Relaxed crystal structures

TbNiC2 (Amm2), relaxed in r2SCAN:
{"group": "Amm2", "cell": {"a": 3.626, "b": 4.482, "c": 5.991}, "sites": [["Tb", "2a", 0, 0, 0], ["Ni", "2b", 0.5, 0, 0.3901], ["C", "4e", 0.5, 0.1524, 0.6996]]}

TbNiSi2 (Cmcm), relaxed in r2SCAN:
{"group": "Cmcm", "cell": {"a": 3.999, "b": 16.336, "c": 3.96}, "sites": [["Tb", "4c", 0, 0.1066, 0.25], ["Ni", "4c", 0, 0.3216, 0.25], ["Si", "4c", 0, 0.4597, 0.25], ["Si", "4c", 0, 0.7499, 0.25]]}

YbNiSi2 (Cmcm), relaxed in r2SCAN:
{"group": "Cmcm", "cell": {"a": 3.994, "b": 16.379, "c": 3.91}, "sites": [["Yb", "4c", 0, 0.1072, 0.25], ["Ni", "4c", 0, 0.3223, 0.25], ["Si", "4c", 0, 0.459, 0.25], ["Si", "4c", 0, 0.7506, 0.25]]}

ScNiC2 (Amm2), relaxed in PBEsol:
{"group": "Amm2", "cell": {"a": 3.228, "b": 4.429, "c": 5.786}, "sites": [["Sc", "2a", 0, 0, 0], ["Ni", "2b", 0.5, 0, 0.3893], ["C", "4e", 0.5, 0.1546, 0.702]]}

YbNiC2 (Amm2), relaxed in PBEsol:
{"group": "Amm2", "cell": {"a": 3.495, "b": 4.484, "c": 5.918}, "sites": [["Yb", "2a", 0, 0, 0], ["Ni", "2b", 0.5, 0, 0.3842], ["C", "4e", 0.5, 0.1511, 0.696]]}
